Relaxed structures from a DFT study of these cases, among others:
- the reaction Zr(CH3)3* + F* + CH4(g) → Zr(CH3)4* + HF(g) at a top Zr atom (originally bonded to 6 F) on β-ZrF4(-111)
- the reaction Zr(CH3)4* → Zr vacancy + Zr(CH3)4(g) at a top Zr atom (originally bonded to 6 F) on β-ZrF4(-111)
- the reaction Zr* + 4 F* → Zr vacancy + ZrF4(g) at a top Zr atom (originally bonded to 6 F) on β-ZrF4(-111)
- the reaction Zr* + 4 F* + 4 CH4(g) → Zr vacancy + Zr(CH3)4(g) + 4 HF(g) at a top Zr atom (originally bonded to 6 F) on β-ZrF4(-111)
- the etch reaction ZrF4(s) + 4 CH4(g) → Zr(CH3)4(g) + 4 HF(g) of bulk ZrF4 (C2/c)
- the reaction Zr(CH3)3* + F* + Al(CH3)3(g) → Zr(CH3)4* + AlF(CH3)2(g) at a top Zr atom (originally bonded to 6 F) on β-ZrF4(-111)
- the reaction Zr* + 4 F* + 4 Al(CH3)3(g) → Zr vacancy + Zr(CH3)4(g) + 4 AlF(CH3)2(g) at a top Zr atom (originally bonded to 6 F) on β-ZrF4(-111)
- a top Zr atom (originally bonded to 6 F) carrying 3 CH3 (the surface has 3 F fewer) on β-ZrF4(-111)

They can include metastable forms and reference structures, such as a clean host or a free molecule. Learned potentials proposed many of the starting structures, and made any amorphous part.

A slab (C4F104H12Zr27), relaxed in r2SCAN+rVV10 with the first 40 atoms held:
147
Lattice="12.5928 0 0 -5.6259 14.2797 0 0 0 30" pbc="T T F"
F 6.562 5.092 6
F 6.148 13.282 6.018
F -0.37 8.184 6.238
F 1.135 10.67 6.421
F 6.27 8.835 6.526
F -0.159 4.394 6.559
F 0.443 13.901 6.705
F 3.51 0.959 6.776
F 0.489 1.557 6.794
F 4.364 11.042 6.801
F -3.847 11.376 6.829
F 8.179 2.036 6.931
F 2.119 6.652 6.933
F -2.265 6.295 7.135
F 5.268 2.695 7.272
Zr 12.093 0.12 7.498
Zr 0.02 9.569 7.461
F -1.667 10.677 7.642
F 10.385 1.208 7.726
Zr 5.885 4.556 7.659
F 4.163 5.598 7.713
Zr 5.387 9.849 7.846
Zr 4.942 0.502 7.925
Zr -1.109 5.087 8.024
F 9.955 3.728 8.215
F 3.912 8.376 8.154
F -2.123 13.208 8.306
F -4.617 13.315 8.34
F 6.993 10.913 8.529
F 7.528 3.866 8.616
F 1.436 8.527 8.563
Zr -3.421 11.593 8.655
F 5.202 13.104 8.728
Zr 8.681 2.07 8.759
F 0.542 6.084 8.799
Zr 2.582 6.747 8.757
F -1.248 8.412 8.835
F 6.688 1.378 8.873
F 6.454 6.139 8.859
F 0.396 10.797 9.154
F -0.223 3.586 9.293
F 6.277 8.577 9.319
F 4.735 3.98 9.436
F -3.426 9.617 9.391
F 0.099 13.357 9.373
F 8.842 0.106 9.486
F -0.33 0.841 9.522
F 4.428 10.826 9.546
F 4.134 1.528 9.679
F 2.491 4.834 9.776
F -1.948 6.086 9.777
F 1.782 2.148 9.881
F 4.338 6.801 10.058
F 8.308 7.268 10.088
F 10.344 2.238 10.231
F -1.745 11.554 10.168
F 2.2 12.131 10.178
Zr -2.428 8.032 10.396
Zr 4.127 12.687 10.369
F -4.247 12.088 10.632
Zr 6.282 7.094 10.696
Zr 3.363 3.148 10.772
F 1.887 7.306 10.814
Zr 0.181 11.927 10.812
Zr -0.178 2.316 10.885
F 7.825 2.534 10.927
F 6.013 12.901 11.111
F -0.502 7.867 11.165
F 6.814 5.136 11.298
F 0.853 9.929 11.399
F 5.361 3.104 11.486
F -0.88 4.198 11.649
F 5.686 8.997 11.581
F -2.509 9.419 11.81
F -0.264 13.766 11.751
F 0.584 0.582 11.856
F 1.389 3.243 11.872
F 3.71 14.046 11.897
F 4.111 11.355 11.989
F -2.653 6.827 12.095
F 3.162 8.989 12.218
F 3.5 1.708 12.308
F 9.18 4.252 12.26
F 3.42 4.682 12.311
F -2.918 13.615 12.316
F 5.096 6.715 12.356
F 7.476 7.404 12.397
Zr 1.078 8.216 12.475
F -0.917 11.377 12.496
F 1.526 12.071 12.512
Zr -4.933 12.858 12.5
F 11.136 1.863 12.598
Zr 7.044 3.415 12.579
Zr -1.841 5.203 13.118
F -3.737 11.221 13.088
F 6.361 11.2 13.069
F -0.166 6.384 13.155
Zr 4.815 9.753 13.243
F 6.107 1.684 13.294
F 2.257 6.791 13.426
Zr 4.324 0.091 13.461
F -0.71 8.855 13.548
F 5.804 13.679 13.468
F 8.522 2.182 13.575
F 5.392 4.241 13.731
Zr 9.905 0.659 13.755
F 7.647 5.101 13.888
Zr 4.086 5.863 13.944
F 1.58 9.642 13.956
Zr -2.085 10.404 13.965
F 9.13 8.729 14.1
F 6.472 8.899 14.209
F 4.128 8.111 14.314
F -1.967 12.641 14.346
F -4.508 13.377 14.323
F 2.99 13.459 14.328
H 0.354 1.716 14.412
F 0.406 13.458 14.366
F 11.001 3.929 14.49
Zr 7.783 7.182 14.48
F 3.638 10.91 14.45
F 9.705 6.292 14.559
Zr 1.622 11.739 14.566
F 5.842 6.455 14.906
F 3.93 1.151 14.96
F -0.215 10.973 14.952
C 0.647 1.72 15.467
H 1.711 1.992 15.5
F 3.277 5.212 15.507
F 10.307 1.012 15.555
H 5.387 12.36 15.558
F -2.606 10.429 15.768
H 6.877 11.479 15.949
H 0.09 2.519 15.968
F 7.891 7.464 16.327
C 6.2 12.279 16.283
F 1.978 11.917 16.397
Zr -5.125 14.111 16.68
H -2.863 12.479 17.073
H -2.332 14.176 17.053
H 5.759 11.958 17.235
C -3.123 13.496 17.386
H 11.108 0.891 18.37
C 12.15 0.597 18.539
H -3.142 13.515 18.483
H 0.093 1.48 18.909
H 6.532 14.129 19.341

A slab (C4F104H12Zr27), relaxed in r2SCAN+rVV10 with the first 40 atoms held:
147
Lattice="12.5928 0 0 -5.6259 14.2797 0 0 0 30" pbc="T T F"
F 6.562 5.092 6
F 6.148 13.282 6.018
F -0.37 8.184 6.238
F 1.135 10.67 6.421
F 6.27 8.835 6.526
F -0.159 4.394 6.559
F 0.443 13.901 6.705
F 3.51 0.959 6.776
F 0.489 1.557 6.794
F 4.364 11.042 6.801
F -3.847 11.376 6.829
F 8.179 2.036 6.931
F 2.119 6.652 6.933
F -2.265 6.295 7.135
F 5.268 2.695 7.272
Zr 12.093 0.12 7.498
Zr 0.02 9.569 7.461
F -1.667 10.677 7.642
F 10.385 1.208 7.726
Zr 5.885 4.556 7.659
F 4.163 5.598 7.713
Zr 5.387 9.849 7.846
Zr 4.942 0.502 7.925
Zr -1.109 5.087 8.024
F 9.955 3.728 8.215
F 3.912 8.376 8.154
F -2.123 13.208 8.306
F -4.617 13.315 8.34
F 6.993 10.913 8.529
F 7.528 3.866 8.616
F 1.436 8.527 8.563
Zr -3.421 11.593 8.655
F 5.202 13.104 8.728
Zr 8.681 2.07 8.759
F 0.542 6.084 8.799
Zr 2.582 6.747 8.757
F -1.248 8.412 8.835
F 6.688 1.378 8.873
F 6.454 6.139 8.859
F 0.396 10.797 9.154
F -0.28 3.694 9.41
F 4.716 3.944 9.421
F 6.188 8.546 9.409
F 0.123 13.384 9.359
F 8.834 0.12 9.498
F 12.218 0.847 9.524
F -3.356 9.602 9.483
F 4.006 1.461 9.593
F 4.468 10.859 9.577
F 2.458 4.807 9.667
F 1.683 2.139 9.834
F -1.989 6.079 9.768
F 4.328 6.76 10.074
F 10.336 2.259 10.217
F -1.732 11.587 10.168
F 2.216 12.148 10.155
F 8.292 7.325 10.325
Zr 4.136 12.746 10.386
Zr -2.363 7.971 10.462
F -4.253 12.052 10.615
Zr 3.287 3.118 10.682
F 7.902 2.542 10.803
Zr 6.222 7.024 10.795
F 1.935 7.341 10.768
Zr 0.195 11.975 10.787
Zr -0.214 2.316 10.892
F 6.019 12.94 11.133
F 6.561 5.012 11.23
F 5.337 2.677 11.265
F -0.425 7.717 11.315
F 0.899 9.977 11.324
F 5.845 8.948 11.748
F -0.316 13.796 11.742
F 0.652 0.578 11.81
F 1.307 3.396 11.756
F -1.204 4.142 11.842
F -2.384 9.327 11.907
F 3.776 14.073 11.933
F 4.056 11.415 11.999
F 3.648 4.574 12.053
F 3.253 9.024 12.066
F -2.565 6.609 12.178
F -2.864 13.521 12.224
F 3.35 1.686 12.277
Zr 6.841 3.125 12.424
F 4.933 6.721 12.441
Zr 1.265 8.357 12.427
F 11.181 1.744 12.501
F -0.87 11.357 12.462
F 1.515 12.166 12.485
Zr -4.901 12.869 12.493
F 7.392 7.143 12.637
F 8.475 4.37 12.734
F 6.387 11.28 13.046
F -3.688 11.168 13.12
Zr 4.801 9.896 13.225
F 8.249 1.864 13.34
Zr 4.218 0.077 13.447
F 5.764 1.62 13.421
Zr 10.407 4.966 13.38
F 2.224 6.789 13.366
F -0.476 8.82 13.566
F 5.773 13.698 13.583
F 5.732 4.302 13.651
F 1.793 9.826 13.846
Zr 9.974 0.779 13.851
H 1.269 2.029 13.87
Zr 4.039 5.704 14.038
Zr -1.973 10.407 13.963
F -3.297 8.661 14.143
F -0.703 5.827 14.188
F -4.439 13.464 14.233
F 10.249 3.212 14.297
F 4.175 8.411 14.311
F -1.957 12.568 14.33
F 2.957 13.596 14.337
F 6.526 9.191 14.351
F 0.345 13.504 14.361
F 3.102 4.078 14.457
F 3.766 11.146 14.502
Zr 1.7 11.889 14.558
H 0.398 3.35 14.686
F 9.05 5.98 14.664
Zr 7.676 7.549 14.696
C 0.878 2.373 14.827
F 5.986 6.437 14.852
F -0.106 10.985 14.891
F 3.539 0.989 14.984
H 0.137 1.657 15.206
F 10.237 0.918 15.699
F 3.51 6.322 15.73
H 5.226 2.958 15.776
F -2.474 10.377 15.773
F 1.935 12.022 16.413
Zr 2.404 2.643 16.505
F 7.849 7.788 16.546
C 4.607 3.186 16.649
H 4.699 4.258 16.876
H 1.403 5.229 17.054
H 1.573 0.088 17.22
H 5.037 2.651 17.506
C 1.399 4.286 17.614
C 2.129 0.852 17.777
H 0.355 4.028 17.829
H 3.088 0.411 18.073
H 1.892 4.478 18.575
H 1.566 1.077 18.69

A slab (C4F104H12Zr27), relaxed in r2SCAN+rVV10 with the first 40 atoms held:
147
Lattice="12.5928 0 0 -5.6259 14.2797 0 0 0 30" pbc="T T F"
F 6.562 5.092 6
F 6.148 13.282 6.018
F -0.37 8.184 6.238
F 1.135 10.67 6.421
F 6.27 8.835 6.526
F -0.159 4.394 6.559
F 0.443 13.901 6.705
F 3.51 0.959 6.776
F 0.489 1.557 6.794
F 4.364 11.042 6.801
F -3.847 11.376 6.829
F 8.179 2.036 6.931
F 2.119 6.652 6.933
F -2.265 6.295 7.135
F 5.268 2.695 7.272
Zr 12.093 0.12 7.498
Zr 0.02 9.569 7.461
F -1.667 10.677 7.642
F 10.385 1.208 7.726
Zr 5.885 4.556 7.659
F 4.163 5.598 7.713
Zr 5.387 9.849 7.846
Zr 4.942 0.502 7.925
Zr -1.109 5.087 8.024
F 9.955 3.728 8.215
F 3.912 8.376 8.154
F -2.123 13.208 8.306
F -4.617 13.315 8.34
F 6.993 10.913 8.529
F 7.528 3.866 8.616
F 1.436 8.527 8.563
Zr -3.421 11.593 8.655
F 5.202 13.104 8.728
Zr 8.681 2.07 8.759
F 0.542 6.084 8.799
Zr 2.582 6.747 8.757
F -1.248 8.412 8.835
F 6.688 1.378 8.873
F 6.454 6.139 8.859
F 0.396 10.797 9.154
F -0.28 3.693 9.408
F 4.717 3.945 9.422
F 6.187 8.547 9.409
F 0.123 13.383 9.359
F 8.834 0.12 9.498
F 12.218 0.848 9.524
F -3.357 9.603 9.482
F 4.008 1.463 9.594
F 4.467 10.859 9.577
F 2.459 4.807 9.666
F 1.684 2.138 9.838
F -1.988 6.079 9.768
F 4.327 6.76 10.074
F 10.335 2.257 10.217
F -1.732 11.587 10.169
F 2.216 12.147 10.155
F 8.291 7.326 10.322
Zr 4.136 12.745 10.385
Zr -2.364 7.972 10.462
F -4.253 12.053 10.615
Zr 3.288 3.119 10.683
F 7.902 2.542 10.805
Zr 6.222 7.025 10.794
F 1.934 7.34 10.77
Zr 0.194 11.974 10.787
Zr -0.215 2.317 10.894
F 6.019 12.94 11.133
F 6.563 5.014 11.231
F 5.337 2.681 11.267
F -0.427 7.715 11.315
F 0.895 9.976 11.326
F 5.842 8.948 11.746
F -0.314 13.797 11.742
F 0.649 0.579 11.812
F 1.304 3.4 11.756
F -1.208 4.142 11.837
F -2.383 9.331 11.904
F 3.775 14.072 11.934
F 4.057 11.415 11.999
F 3.646 4.575 12.054
F 3.25 9.025 12.068
F -2.571 6.615 12.174
F -2.864 13.524 12.223
F 3.351 1.687 12.278
Zr 6.844 3.127 12.426
F 4.934 6.721 12.44
Zr 1.263 8.355 12.428
F 11.177 1.748 12.505
F -0.871 11.36 12.463
F 1.515 12.163 12.485
Zr -4.902 12.869 12.493
F 7.392 7.148 12.636
F 8.477 4.373 12.734
F 6.387 11.278 13.045
F -3.688 11.17 13.118
Zr 4.801 9.895 13.225
F 8.255 1.87 13.344
Zr 4.219 0.078 13.445
F 5.768 1.619 13.42
Zr 10.412 4.973 13.377
F 2.225 6.79 13.369
F -0.479 8.822 13.566
F 5.774 13.694 13.582
F 5.732 4.303 13.652
Zr 9.974 0.774 13.851
H 1.269 2.003 13.87
F 1.789 9.824 13.85
Zr 4.04 5.708 14.04
Zr -1.973 10.409 13.963
F -3.295 8.666 14.141
F -0.69 5.843 14.163
F -4.439 13.466 14.231
F 10.257 3.23 14.305
F 4.178 8.406 14.309
F -1.957 12.572 14.329
F 2.957 13.593 14.339
F 6.526 9.192 14.351
F 0.347 13.502 14.361
F 3.104 4.083 14.459
F 3.765 11.143 14.501
Zr 1.698 11.886 14.559
H 0.419 3.354 14.659
F 9.057 5.987 14.663
Zr 7.678 7.551 14.695
C 0.883 2.372 14.82
F 5.991 6.437 14.853
F -0.109 10.985 14.894
F 3.542 0.989 14.984
H 0.129 1.676 15.21
F 10.24 0.923 15.697
F 3.518 6.322 15.736
H 5.225 2.947 15.775
F -2.48 10.385 15.772
F 1.938 12.018 16.413
Zr 2.402 2.646 16.501
F 7.851 7.793 16.545
C 4.607 3.178 16.648
H 4.698 4.251 16.871
H 1.349 5.223 17.004
H 1.577 0.086 17.219
H 5.038 2.645 17.506
C 1.398 4.301 17.593
C 2.105 0.866 17.783
H 0.371 4.014 17.855
H 3.058 0.442 18.118
H 1.918 4.54 18.529
H 1.508 1.096 18.673

A slab (C4F104H12Zr27), relaxed in r2SCAN+rVV10 with the first 40 atoms held:
147
Lattice="12.5928 0 0 -5.6259 14.2797 0 0 0 30" pbc="T T F"
F 6.562 5.092 6
F 6.148 13.282 6.018
F -0.37 8.184 6.238
F 1.135 10.67 6.421
F 6.27 8.835 6.526
F -0.159 4.394 6.559
F 0.443 13.901 6.705
F 3.51 0.959 6.776
F 0.489 1.557 6.794
F 4.364 11.042 6.801
F -3.847 11.376 6.829
F 8.179 2.036 6.931
F 2.119 6.652 6.933
F -2.265 6.295 7.135
F 5.268 2.695 7.272
Zr 12.093 0.12 7.498
Zr 0.02 9.569 7.461
F -1.667 10.677 7.642
F 10.385 1.208 7.726
Zr 5.885 4.556 7.659
F 4.163 5.598 7.713
Zr 5.387 9.849 7.846
Zr 4.942 0.502 7.925
Zr -1.109 5.087 8.024
F 9.955 3.728 8.215
F 3.912 8.376 8.154
F -2.123 13.208 8.306
F -4.617 13.315 8.34
F 6.993 10.913 8.529
F 7.528 3.866 8.616
F 1.436 8.527 8.563
Zr -3.421 11.593 8.655
F 5.202 13.104 8.728
Zr 8.681 2.07 8.759
F 0.542 6.084 8.799
Zr 2.582 6.747 8.757
F -1.248 8.412 8.835
F 6.688 1.378 8.873
F 6.454 6.139 8.859
F 0.396 10.797 9.154
F -0.222 3.579 9.284
F 6.279 8.57 9.311
F 4.744 3.982 9.44
F -3.425 9.614 9.394
F 0.098 13.359 9.375
F 8.842 0.109 9.488
F 12.256 0.837 9.52
F 4.43 10.827 9.546
F 4.14 1.527 9.682
F 2.495 4.828 9.747
F -1.945 6.09 9.776
F 1.788 2.128 9.869
F 4.338 6.801 10.064
F 8.308 7.264 10.09
F 10.342 2.238 10.236
F -1.739 11.551 10.168
F 2.201 12.133 10.173
Zr -2.428 8.035 10.398
Zr 4.129 12.689 10.37
F -4.245 12.086 10.623
Zr 6.283 7.096 10.696
Zr 3.358 3.151 10.761
F 1.88 7.292 10.816
Zr 0.184 11.926 10.81
Zr -0.174 2.312 10.878
F 7.812 2.541 10.936
F 6.005 12.911 11.125
F -0.5 7.885 11.162
F 6.791 5.135 11.311
F 0.872 9.934 11.397
F 5.353 3.087 11.492
F -0.893 4.188 11.642
F 5.713 9.013 11.569
F 0.598 0.589 11.846
F 1.396 3.286 11.813
F -2.514 9.417 11.82
F -0.249 13.771 11.756
F 3.705 14.04 11.901
F 4.105 11.344 11.983
F -2.646 6.823 12.094
F 3.171 8.969 12.198
F 3.482 1.716 12.322
F 9.173 4.25 12.274
F 3.424 4.711 12.28
F -2.87 13.599 12.268
F 5.09 6.756 12.371
F 7.481 7.398 12.398
Zr 1.08 8.22 12.471
F -0.908 11.372 12.492
F 1.538 12.084 12.511
Zr -4.928 12.866 12.511
F 11.158 1.851 12.607
Zr 7.028 3.412 12.59
Zr -1.836 5.195 13.117
F -0.167 6.384 13.143
F -3.743 11.228 13.11
F 6.35 11.202 13.102
Zr 4.813 9.747 13.227
F 6.045 1.686 13.335
Zr 4.315 0.085 13.442
F 2.245 6.792 13.439
F 5.774 13.644 13.509
F 8.489 2.16 13.559
F -0.692 8.861 13.551
F 5.356 4.253 13.719
Zr 9.914 0.663 13.76
F 7.624 5.082 13.893
Zr 4.078 5.882 13.941
F 1.613 9.663 13.94
Zr -2.081 10.408 13.971
F 9.134 8.73 14.115
H 2.271 3.268 14.152
F 6.47 8.9 14.204
F -4.485 13.502 14.243
F 4.114 8.127 14.319
F -1.963 12.636 14.335
F 0.399 13.461 14.361
F 2.991 13.479 14.37
F 11.002 3.926 14.495
Zr 7.782 7.177 14.481
F 3.684 10.933 14.464
F 9.694 6.277 14.551
Zr 1.637 11.748 14.561
H 1.002 2.174 14.699
F 5.843 6.469 14.887
F -0.195 10.976 14.939
F 3.822 1.077 14.998
C 1.631 3.021 15.006
H 0.975 3.876 15.208
F 10.394 1.128 15.507
F 3.354 5.379 15.607
F -2.572 10.435 15.778
H 5.413 3.2 15.915
F 7.888 7.451 16.328
F 1.975 11.902 16.4
H -3.858 14.221 16.832
Zr 2.808 2.524 16.856
C 4.991 3.012 16.908
H 5.542 2.171 17.346
H 5.176 3.895 17.531
C 2.391 0.467 17.566
H -2.314 14.164 17.693
H 2.009 4.879 18.176
C 1.913 3.817 18.428
H 1.859 0.47 18.524
H 0.846 3.603 18.566
H 2.402 3.664 19.398
